Relaxed structures: P63/mmc Ti2AlC(0001) on P63/mmc C(0001)

9 cells of Ti2AlC(0001) on 13 of C(0001), with [2-1-10] along [7-5-20]; the film is strained by −3.3% and −3.3% in the plane and +1.8% along its normal. The learned potential PET-MAD placed the film on the substrate, for up to three pairs of terminations. DFT then relaxed up to 6 Å on each side of the interface, with the rest of the substrate held and the rest of the film rigid, and the same atoms of each slab alone.

The interface (18 Al, 122 C and 36 Ti atoms), relaxed in r2SCAN+rVV10:
176
Lattice="-2.456 8.5078 0 -6.14 -6.3809 0 0 0 38.4" pbc="T T F"
C -6.159 -4.967 7.234
C -4.931 -4.259 7.234
C -4.931 -2.84 7.234
C -6.159 -2.132 7.234
C -3.703 -2.132 7.234
C -6.159 -0.713 7.234
C -3.703 -0.713 7.234
C -1.247 -0.713 7.234
C -7.387 -0.005 7.234
C -4.931 -0.005 7.234
C -2.475 -0.005 7.234
C -0.019 -0.005 7.234
C -7.387 1.413 7.234
C -4.931 1.413 7.234
C -2.475 1.413 7.234
C -6.159 2.122 7.234
C -3.703 2.122 7.234
C -1.247 2.122 7.234
C -6.159 3.54 7.234
C -3.703 3.54 7.234
C -1.247 3.54 7.234
C -4.931 4.249 7.234
C -2.475 4.249 7.234
C -4.931 5.667 7.234
C -2.475 5.667 7.234
C -3.703 6.376 7.234
C -4.918 -4.256 10.738
C -6.146 -3.547 10.738
C -3.69 -3.547 10.738
C -6.146 -2.129 10.738
C -3.69 -2.129 10.738
C -7.374 -1.42 10.738
C -4.918 -1.42 10.738
C -2.462 -1.42 10.738
C -7.374 -0.002 10.738
C -4.918 -0.002 10.738
C -2.462 -0.002 10.738
C -0.006 -0.002 10.738
C -6.146 0.707 10.738
C -3.69 0.707 10.738
C -1.234 0.707 10.738
C -6.146 2.125 10.738
C -3.69 2.125 10.738
C -1.234 2.125 10.738
C -7.374 2.834 10.738
C -4.918 2.834 10.738
C -2.462 2.834 10.738
C -4.918 4.252 10.738
C -2.462 4.252 10.738
C -3.69 4.961 10.738
C -3.69 6.379 10.738
C -2.462 7.088 10.738
C -1.149 3.425 14.05
C -2.376 4.132 14.049
C -6.062 -5.079 14.059
C -4.833 -4.375 14.058
C -4.833 -2.954 14.059
C -6.061 -2.248 14.054
C -3.604 -2.249 14.066
C -6.062 -0.827 14.059
C -3.607 -0.828 14.07
C -1.148 -0.825 14.062
C -7.292 -0.123 14.055
C -4.834 -0.12 14.067
C -2.378 -0.123 14.066
C -7.29 1.298 14.06
C -4.833 1.3 14.062
C -2.38 1.298 14.058
C -8.516 2.008 14.059
C -6.061 2.004 14.061
C -3.605 2.008 14.057
C -1.152 2.004 14.053
C -6.063 3.425 14.058
C -3.606 3.429 14.05
C -4.835 4.13 14.055
C -4.833 5.551 14.058
C -2.382 5.553 14.053
C -3.609 6.261 14.058
C -6.056 -3.556 17.322
C -3.581 -3.564 17.338
C -6.047 -2.161 17.347
C -7.279 -0.021 17.319
C -6.074 0.681 17.336
C -1.15 0.716 17.339
C -3.625 2.118 17.348
C -1.155 2.109 17.323
C -7.286 2.825 17.3
C -4.833 2.818 17.32
C -4.825 4.25 17.324
C -2.373 4.242 17.334
C -3.586 6.388 17.35
C -2.376 7.081 17.317
C -4.825 -4.271 17.408
C -7.284 -1.441 17.438
C -8.51 2.122 17.411
C -6.066 2.111 17.408
C -2.383 2.827 17.447
C -3.594 4.957 17.441
C -3.587 -2.151 17.499
C -4.827 -1.445 17.48
C -2.362 -1.422 17.485
C -4.846 -0.02 17.496
C -2.37 0.005 17.504
C -3.617 0.703 17.484
Ti -5.639 -2.858 19.514
Ti -3.602 -0.716 19.508
Ti -6.476 0.002 19.516
Ti -1.536 1.42 19.517
Ti -4.422 2.123 19.515
Ti -7.279 2.828 19.518
Ti -2.368 4.249 19.524
Ti -5.235 4.939 19.515
Ti -3.182 7.093 19.513
C -4.413 -4.03 20.718
C -2.37 -1.911 20.692
C -5.247 -1.185 20.691
C -0.321 0.234 20.716
C -3.177 0.945 20.693
C -6.057 1.647 20.719
C -1.129 3.073 20.704
C -4.004 3.76 20.701
C -1.972 5.908 20.7
Ti -6.055 -4.5 21.904
Ti -4.015 -2.367 21.886
Ti -6.875 -1.656 21.896
Ti -1.961 -0.251 21.882
Ti -4.818 0.469 21.885
Ti -7.691 1.173 21.903
Ti -2.775 2.591 21.898
Ti -5.643 3.304 21.902
Ti -3.6 5.425 21.894
Al -5.646 -2.847 24.192
Al -3.599 -0.72 24.192
Al -6.465 -0.011 24.192
Al -1.553 1.407 24.192
Al -4.418 2.116 24.192
Al -7.283 2.825 24.192
Al -2.371 4.243 24.192
Al -5.237 4.952 24.192
Al -3.19 7.079 24.192
Ti -6.053 -4.501 26.468
Ti -4.007 -2.374 26.468
Ti -6.872 -1.665 26.468
Ti -1.96 -0.247 26.468
Ti -4.825 0.462 26.468
Ti -7.691 1.171 26.468
Ti -2.779 2.589 26.468
Ti -5.644 3.298 26.468
Ti -3.597 5.425 26.468
C -4.415 -4.029 27.643
C -2.369 -1.902 27.643
C -5.234 -1.193 27.643
C -0.322 0.225 27.643
C -3.187 0.934 27.643
C -6.053 1.643 27.643
C -1.141 3.061 27.643
C -4.006 3.77 27.643
C -1.959 5.897 27.643
Ti -5.643 -2.847 28.829
Ti -3.596 -0.72 28.829
Ti -6.461 -0.011 28.829
Ti -1.55 1.407 28.829
Ti -4.415 2.116 28.829
Ti -7.28 2.825 28.829
Ti -2.368 4.243 28.829
Ti -5.234 4.952 28.829
Ti -3.187 7.079 28.829
Al -6.049 -4.501 31.092
Al -4.002 -2.374 31.092
Al -6.868 -1.665 31.092
Al -1.956 -0.247 31.092
Al -4.821 0.462 31.092
Al -7.686 1.171 31.092
Al -2.774 2.589 31.092
Al -5.64 3.298 31.092
Al -3.593 5.425 31.092

The strained slab of P63/mmc Ti2AlC(0001) alone (18 Al, 18 C and 36 Ti atoms), relaxed in r2SCAN+rVV10:
72
Lattice="-2.456 8.5078 0 -6.14 -6.3809 0 0 0 25.6" pbc="T T F"
Ti -5.647 -2.848 7.017
Ti -3.601 -0.721 7.017
Ti -6.466 -0.012 7.018
Ti -1.554 1.406 7.017
Ti -4.419 2.114 7.017
Ti -7.285 2.824 7.017
Ti -2.373 4.242 7.017
Ti -5.238 4.951 7.017
Ti -3.191 7.077 7.017
C -4.42 -4.032 8.181
C -2.373 -1.905 8.181
C -5.239 -1.196 8.181
C -0.327 0.222 8.181
C -3.192 0.931 8.181
C -6.057 1.64 8.181
C -1.145 3.058 8.181
C -4.011 3.767 8.181
C -1.964 5.894 8.181
Ti -6.057 -4.505 9.371
Ti -4.011 -2.378 9.371
Ti -6.876 -1.669 9.371
Ti -1.964 -0.251 9.371
Ti -4.829 0.458 9.371
Ti -7.695 1.167 9.371
Ti -2.783 2.585 9.371
Ti -5.648 3.294 9.371
Ti -3.601 5.421 9.371
Al -5.649 -2.854 11.67
Al -3.603 -0.727 11.67
Al -6.468 -0.018 11.67
Al -1.556 1.4 11.67
Al -4.421 2.109 11.67
Al -7.287 2.818 11.67
Al -2.375 4.236 11.67
Al -5.24 4.945 11.67
Al -3.193 7.072 11.67
Ti -6.057 -4.508 13.945
Ti -4.01 -2.381 13.945
Ti -6.875 -1.672 13.945
Ti -1.963 -0.254 13.945
Ti -4.829 0.455 13.945
Ti -7.694 1.164 13.945
Ti -2.782 2.582 13.945
Ti -5.647 3.291 13.945
Ti -3.601 5.418 13.945
C -4.418 -4.036 15.121
C -2.372 -1.909 15.121
C -5.237 -1.2 15.121
C -0.325 0.218 15.121
C -3.19 0.927 15.121
C -6.056 1.636 15.121
C -1.144 3.054 15.121
C -4.009 3.763 15.121
C -1.962 5.89 15.121
Ti -5.646 -2.854 16.307
Ti -3.599 -0.727 16.307
Ti -6.465 -0.018 16.307
Ti -1.553 1.4 16.307
Ti -4.418 2.109 16.307
Ti -7.283 2.818 16.307
Ti -2.371 4.236 16.307
Ti -5.237 4.945 16.307
Ti -3.19 7.072 16.307
Al -6.052 -4.508 18.569
Al -4.006 -2.381 18.569
Al -6.871 -1.672 18.569
Al -1.959 -0.254 18.569
Al -4.824 0.455 18.569
Al -7.69 1.164 18.569
Al -2.778 2.582 18.569
Al -5.643 3.291 18.569
Al -3.596 5.418 18.569
